Relaxed surfaces of Cs2Zn2S3O12 (P213)

Miller indices refer to the conventional cell with roughly a = 10.3 Å. A slab's termination, or an adsorbate's site, needn't be the most stable one. Unless it was free, the lattice is the bulk crystal's, which may come from another functional.

A (100) slab (16 Cs, 96 O, 24 S and 16 Zn atoms), relaxed in r2SCAN with the first 96 atoms held:
152
Lattice="10.1557 0 0 0 10.1557 0 0 0 37.5782" pbc="T T F"
S 9.93 7.225 12.441
O 2.501 4.031 12.811
O 10.067 5.802 12.836
Zn 6.736 8.497 12.831
Cs 3.212 6.944 13.038
S 3.81 0.226 13.319
O 7.413 4.713 13.268
O 0.364 8.06 13.508
O 5.067 9.622 13.561
O 4.031 1.639 13.673
O 6.125 6.717 13.749
O 9.791 2.982 13.915
O 5.088 4.544 13.862
S 6.346 5.304 14.103
O 2.743 9.791 14.155
Cs 6.944 1.866 14.384
O 0.089 0.725 14.587
Zn 3.419 3.419 14.592
O 7.655 9.109 14.611
S 0.226 2.147 14.982
O 1.639 2.501 15.203
Zn 0.984 9.172 15.266
O 6.741 5.167 15.526
O 2.689 5.088 15.717
Cs 9.699 5.534 15.794
O 2.096 7.413 15.886
S 8.009 8.887 16.024
O 9.622 2.389 16.24
O 9.431 8.492 16.161
O 4.544 2.689 16.261
O 4.353 6.741 16.339
S 2.931 6.346 16.476
O 7.173 7.821 16.615
Cs 4.622 9.699 16.706
O 7.767 10.145 16.784
O 1.663 10.067 16.975
Zn 6.062 6.062 17.234
O 6.717 2.577 17.297
S 5.304 2.931 17.518
Zn 8.497 1.658 17.909
O 5.167 4.353 17.914
O 2.577 6.125 17.889
Cs 1.866 3.212 18.116
O 7.821 5.442 18.346
S 1.268 9.93 18.397
O 0.01 0.533 18.639
O 4.713 2.096 18.585
O 9.109 3.439 18.827
O 1.047 8.517 18.751
O 10.145 5.611 18.94
O 5.442 7.173 18.993
O 2.335 0.364 19.233
S 8.887 4.852 19.181
Cs 8.29 8.29 19.462
O 7.579 1.047 19.689
Zn 1.658 6.736 19.67
O 4.989 9.431 19.665
S 4.852 8.009 20.06
Zn 4.094 0.984 20.344
O 3.439 7.655 20.281
O 8.492 4.989 20.603
O 2.389 5.067 20.795
Cs 5.534 4.622 20.872
O 2.982 2.743 20.964
S 7.225 1.268 21.102
O 5.802 1.663 21.239
O 0.533 7.466 21.338
O 5.611 7.767 21.318
O 0.725 3.414 21.417
S 2.147 3.81 21.554
O 8.06 2.335 21.692
Cs 0.456 0.456 21.784
O 7.466 0.01 21.861
O 3.414 0.089 22.053
Zn 9.172 4.094 22.312
O 8.517 7.579 22.375
S 9.93 7.225 22.596
O 2.501 4.031 22.967
O 10.067 5.802 22.992
Zn 6.736 8.497 22.986
Cs 3.212 6.944 23.194
O 7.413 4.713 23.424
S 3.81 0.226 23.475
O 0.364 8.06 23.663
O 5.067 9.622 23.717
O 4.031 1.639 23.829
O 6.125 6.717 23.905
O 5.088 4.544 24.017
O 9.791 2.982 24.071
S 6.346 5.304 24.259
O 2.743 9.791 24.31
Cs 6.944 1.866 24.54
O 0.089 0.725 24.742
Zn 3.419 3.419 24.747
O 7.655 9.109 24.767
S 0.226 2.147 25.138
O 4.327 7.914 7.809
Cs 7.289 7.606 7.921
O 7.659 4.629 8.375
O 9.643 3.228 8.717
O 2.075 7.619 8.683
S 3.463 8.162 8.946
O 9.718 5.652 9.003
S 8.887 4.383 9.129
O 3.254 9.672 9.088
O 7.657 0.089 9.302
Zn 1.21 6.26 9.757
Cs 0.408 0.481 9.962
O 3.976 7.59 10.191
Zn 4.091 0.731 10.308
O 5.882 1.346 10.383
Cs 5.537 4.626 10.478
S 7.017 0.349 10.581
O 8.462 4.275 10.59
O 2.355 4.893 10.587
O 3.148 2.654 10.856
O 6.372 9.221 11.067
O 0.567 7.465 11.202
O 0.829 3.136 11.334
S 2.208 3.649 11.412
O 7.917 0.873 11.601
O 3.357 0.044 11.924
O 8.521 7.565 12.184
Zn 9.392 4.045 12.256
Zn 0.763 9.123 25.322
O 1.635 2.488 25.394
O 6.799 5.122 25.654
O 2.239 5.95 25.978
O 9.327 8.214 26.244
S 7.947 8.727 26.166
O 9.588 2.387 26.376
O 3.784 4.143 26.511
O 7.008 7.731 26.722
S 3.139 5.427 26.997
O 1.694 9.353 26.988
O 7.8 9.971 26.992
Cs 4.618 9.704 27.1
O 4.274 6.424 27.195
Zn 6.065 5.809 27.27
O 6.18 2.512 27.387
Cs 9.748 5.559 27.616
Zn 8.946 1.182 27.822
O 2.498 5.167 28.276
S 1.268 9.461 28.449
O 6.902 4.594 28.49
O 0.438 0.574 28.575
S 6.692 3.084 28.632
O 8.08 2.541 28.895
O 0.513 8.305 28.861
O 2.497 9.707 29.203
Cs 2.867 2.528 29.657
O 5.829 2.836 29.769

A (110) slab (16 Cs, 96 O, 24 S and 16 Zn atoms), relaxed in r2SCAN with the first 86 atoms held:
152
Lattice="10.1557 0 0 0 14.3623 0 0 0 33.0068" pbc="T T F"
S 1.268 1.912 12.476
O 5.088 8.493 12.642
O 9.622 5.287 12.799
O 10.067 10.108 12.806
O 0.533 12.453 12.814
O 4.989 0.664 13.019
O 4.544 5.485 13.027
O 5.611 12.681 13.012
O 0.01 2.279 13.184
S 6.346 8.859 13.35
O 2.335 1.739 13.484
Zn 8.497 3.591 13.463
S 9.93 11.393 13.533
O 8.517 11.8 13.626
O 6.717 4.672 13.68
Cs 3.212 10.772 13.756
S 5.304 4.766 14.087
O 6.125 10.109 14.099
O 7.579 1.899 14.289
O 4.713 3.421 14.251
O 2.689 7.566 14.338
O 6.741 7.756 14.259
Zn 4.094 1.391 14.708
Cs 1.866 4.542 14.708
Cs 9.699 7.826 14.708
Zn 6.736 12.017 14.708
O 0.364 11.229 14.878
O 7.466 13.992 15.093
O 3.414 13.913 15.283
Cs 0.456 0 15.353
S 7.225 1.057 15.445
O 9.109 4.2 15.371
O 5.167 5.493 15.372
O 5.802 1.239 15.822
S 2.931 7.918 15.765
O 4.353 8.295 15.947
O 5.067 12.296 16.02
Zn 6.062 7.181 16.1
O 2.096 9.09 16.102
O 2.982 2.197 16.39
O 7.821 5.957 16.448
O 7.655 11.19 16.399
S 3.81 13.004 16.386
O 8.06 1.394 16.617
S 8.887 4.949 16.621
O 2.577 6.763 16.607
O 2.743 11.996 16.559
O 7.173 8.863 16.905
Zn 0.984 10.772 16.907
O 10.145 5.657 16.987
O 9.431 9.658 17.06
O 0.725 2.351 17.185
S 8.009 10.035 17.242
S 2.147 2.534 17.562
O 0.089 12.46 17.635
O 4.031 13.753 17.636
Cs 5.534 3.591 17.654
O 8.492 4.04 17.723
O 2.389 3.96 17.914
O 5.442 6.724 18.129
Zn 9.172 2.199 18.299
Zn 1.658 5.936 18.299
Cs 4.622 10.127 18.299
Cs 6.944 13.411 18.299
O 2.501 1.691 18.717
O 1.663 10.196 18.748
O 7.767 10.387 18.669
O 9.791 0.169 18.756
O 1.047 7.844 18.908
S 0.226 13.187 18.92
Cs 8.29 7.181 19.25
O 1.639 13.281 19.327
O 3.439 6.153 19.38
Zn 3.419 0 19.544
O 7.413 1.851 19.523
S 4.852 6.56 19.474
S 1.268 9.094 19.657
O 5.088 1.312 19.823
O 10.067 2.927 19.987
O 0.533 5.272 19.995
O 9.622 12.468 19.98
O 5.611 5.5 20.193
O 4.989 7.845 20.201
O 4.544 12.666 20.208
O 0.01 9.46 20.365
S 6.346 1.678 20.531
O 0.077 11.223 8.01
O 8.459 12.648 8.933
O 9.01 3.111 9.068
S 9.618 11.796 9.167
O 7.061 1.807 9.738
O 6.909 4.218 9.716
O 3.888 8.94 9.667
O 1.456 9.191 9.737
S 7.765 3.055 9.923
Cs 6.056 11.17 9.889
O 0.457 12.635 9.964
O 9.092 10.692 10.12
Cs 6.857 7.047 10.186
O 0.063 5.477 10.43
S 2.748 9.4 10.433
Zn 0.095 3.542 10.482
Cs 4.452 2.637 10.775
O 2.904 10.861 10.771
O 5.272 13.878 10.932
Zn 10.09 9.314 10.991
Zn 1.845 12.578 11.248
O 8.372 3.115 11.347
O 1.095 0.73 11.647
O 1.611 3.085 11.562
Cs 8.317 14.214 11.612
O 9.77 7.446 11.691
O 2.614 8.663 11.733
S 0.221 6.087 11.781
O 1.636 6.133 12.156
O 7.382 9.035 12.335
O 3.361 13.338 12.303
S 4.814 13.726 12.307
Zn 3.566 7.203 12.653
Zn 8.644 10.75 20.353
S 9.892 4.227 20.7
O 8.439 4.614 20.704
O 2.304 8.918 20.672
O 6.714 11.82 20.851
S 5.299 11.866 21.226
O 7.692 9.29 21.274
O 4.692 10.506 21.315
O 6.689 0.505 21.445
O 6.173 2.861 21.36
Cs 3.239 3.739 21.394
O 3.294 0.475 21.66
Zn 6.923 5.375 21.759
Zn 5.012 8.639 22.016
O 0.194 4.075 22.075
Cs 9.529 0.954 22.232
O 7.981 7.092 22.236
Zn 5.173 0.048 22.525
S 7.826 8.553 22.574
O 5.14 12.476 22.577
Cs 1.779 10.906 22.821
O 4.014 7.261 22.886
O 5.535 5.318 23.042
S 2.687 0.535 23.083
Cs 0.978 6.783 23.118
O 1.983 1.784 23.269
O 6.534 8.762 23.27
O 8.966 9.013 23.34
O 1.831 13.735 23.291
S 4.541 6.157 23.84
O 3.932 0.479 23.939
O 3.381 5.304 24.074
O 5.155 6.73 24.997

A (111) slab (16 Cs, 96 O, 24 S and 16 Zn atoms), relaxed in r2SCAN with the first 51 atoms held:
152
Lattice="14.3623 0 0 7.1812 12.4381 0 0 0 28.719" pbc="T T F"
Zn 15.608 3.427 12.343
Zn 9.527 9.646 12.343
Zn 17.953 11.803 12.343
O 9.075 0.667 12.45
O 13.699 2.576 12.487
O 3.221 4.245 12.45
O 9.247 7.526 12.45
O 19.644 10.576 12.487
O 9.744 11.724 12.487
O 4.254 1.025 12.713
O 11.347 3.172 12.713
O 5.942 8.241 12.713
O 12.083 0.889 13.078
O 1.909 1.529 13.078
Zn 14.362 8.292 13.089
O 7.551 10.02 13.078
S 2.969 0.494 13.226
S 12.45 2.324 13.226
O 8.263 2.818 13.171
O 5.49 3.873 13.171
O 7.791 5.747 13.171
S 6.124 9.62 13.226
Cs 11.417 5.847 14.053
Cs 17.953 6.964 14.053
Cs 13.717 12.066 14.053
O 15.391 4.256 14.254
O 10.353 9.42 14.254
O 17.343 11.2 14.254
Zn 7.181 4.146 14.376
O 14.82 6.614 14.389
O 12.681 8.735 14.389
O 15.586 9.527 14.389
O 3.133 0.2 14.666
O 12.623 2.613 14.666
O 5.788 9.625 14.666
Cs 0 0 15.107
S 14.984 5.356 15.146
S 11.509 9.222 15.146
S 16.595 10.298 15.146
Cs 9.82 1.524 15.394
Cs 3.591 3.172 15.394
Cs 8.133 7.743 15.394
O 6.797 2.409 15.567
O 8.877 4.681 15.567
O 5.869 5.347 15.567
O 13.698 5.048 15.818
O 17.503 9.339 15.818
O 11.885 10.489 15.818
O 16.044 5.561 16.171
O 11.156 8.201 16.171
O 15.887 11.114 16.171
O 10.003 1.064 8.168
O 3.101 3.244 8.168
Cs 13.968 3.412 8.179
O 8.44 8.131 8.168
Cs 18.786 10.39 8.179
Cs 10.334 11.074 8.179
O 12.422 0.917 8.287
O 1.765 1.222 8.287
O 7.357 10.299 8.287
S 11.185 1.268 9.01
S 2.687 2.118 9.01
S 7.672 9.052 9.01
Cs 7.181 4.146 9.151
O 3.908 1.275 9.354
O 11.304 2.747 9.354
Cs 16.959 5.852 9.442
Cs 10.951 7.263 9.442
O 6.331 8.416 9.354
Cs 15.177 11.761 9.442
O 13.963 6.298 9.536
O 16.289 8.943 9.536
O 12.835 9.635 9.536
O 11.101 0.449 10.248
O 2.019 2.6 10.248
O 8.423 9.389 10.248
Cs 0 0 10.8
O 12.449 4.922 10.778
O 18.237 8.32 10.778
O 12.4 11.634 10.778
O 9.016 2.561 10.885
O 4.891 3.35 10.885
S 13.669 5.772 10.875
O 7.637 6.528 10.885
S 16.892 8.952 10.875
S 12.526 10.153 10.875
Zn 4.98 1.297 10.986
Zn 10.749 3.665 10.986
Zn 5.814 7.477 10.986
O 14.841 4.95 11.3
O 11.229 9.549 11.3
O 17.018 10.377 11.3
O 7.003 1.478 11.523
O 9.581 5.326 11.523
O 4.96 5.635 11.523
O 13.403 6.853 11.849
O 16.088 8.18 11.849
O 13.596 9.843 11.849
S 8.344 1.89 12.032
S 4.646 4.267 12.032
S 8.554 6.281 12.032
O 5.262 0.85 16.527
O 10.996 4.132 16.527
O 5.286 7.456 16.527
S 6.42 1.706 16.847
S 9.675 4.707 16.847
S 5.448 6.026 16.847
O 14.705 2.553 16.988
Zn 12.92 3.521 17.049
Zn 19.215 9.429 17.049
O 9.221 10.865 16.988
O 19.161 11.458 16.988
Zn 10.952 11.926 17.049
Cs 14.362 8.292 17.071
O 7.573 0.996 17.353
O 4.257 5.381 17.353
O 9.713 6.061 17.353
O 2.339 1.324 17.469
O 12.046 1.364 17.469
O 7.158 9.751 17.469
O 5.948 2.747 17.831
O 9.01 3.778 17.831
O 6.586 5.914 17.831
S 11.68 0.056 18.024
S 1.39 2.296 18.024
S 8.474 10.087 18.024
Zn 7.181 4.146 18.117
Zn 16.252 5.547 18.238
Zn 11.04 8.028 18.238
Zn 15.795 11.302 18.238
O 12.251 6.512 18.302
O 16.96 7.353 18.302
O 13.877 11.011 18.302
O 10.249 0.017 18.39
O 2.071 3.553 18.39
O 9.223 8.868 18.39
O 12.846 4.227 18.827
O 18.641 9.011 18.827
O 11.6 11.638 18.827
O 14.496 5.993 18.958
O 12.304 9.326 18.958
O 16.287 9.558 18.958
S 13.06 5.651 19.25
S 17.3 8.485 19.25
S 12.726 10.74 19.25
Zn 0 0 19.324
O 15.1 1.739 19.253
O 8.318 10.929 19.253
O 19.668 12.208 19.253
O 12.709 5.855 20.613
O 17.3 8.079 20.613
O 13.078 10.943 20.613
